Relaxed point defects in ZrRhGe (Pnma)

Each is one defect in a periodic cell, named by the atoms that it adds and removes. Nearby atoms may have rearranged, and its site needn't be the most stable one. Unless it was free, the lattice is the bulk crystal's, which may come from another functional.

One interstitial O atom (Ge8ORh8Zr8), relaxed in r2SCAN with the lattice free:
25
Lattice="13.3359 0 0.0064 20.0038 4.0012 0.0096 20.0075 0 7.6536" pbc="T T T"
Rh 22.356 2.99 0.514
Rh 29.031 2.99 0.555
Ge 24.957 2.99 0.763
Ge 18.258 2.99 0.924
Zr 20.199 0.929 1.414
Zr 13.531 1.05 1.411
Zr 16.88 0.969 2.466
Zr 23.548 1.01 2.469
Ge 34.669 2.99 2.868
Ge 28.255 2.99 2.982
O 23.619 2.99 3.286
Rh 25.687 2.99 3.324
Rh 32.301 2.99 3.348
Rh 21.011 1.015 4.319
Rh 27.679 0.964 4.322
Ge 25.207 0.936 4.821
Ge 18.539 1.043 4.818
Zr 29.9 2.99 5.311
Zr 36.603 2.99 5.334
Zr 33.3 2.99 6.222
Zr 39.901 2.99 6.253
Ge 28.504 0.994 6.773
Ge 35.172 0.984 6.776
Rh 24.33 1.016 7.191
Rh 30.998 0.962 7.194
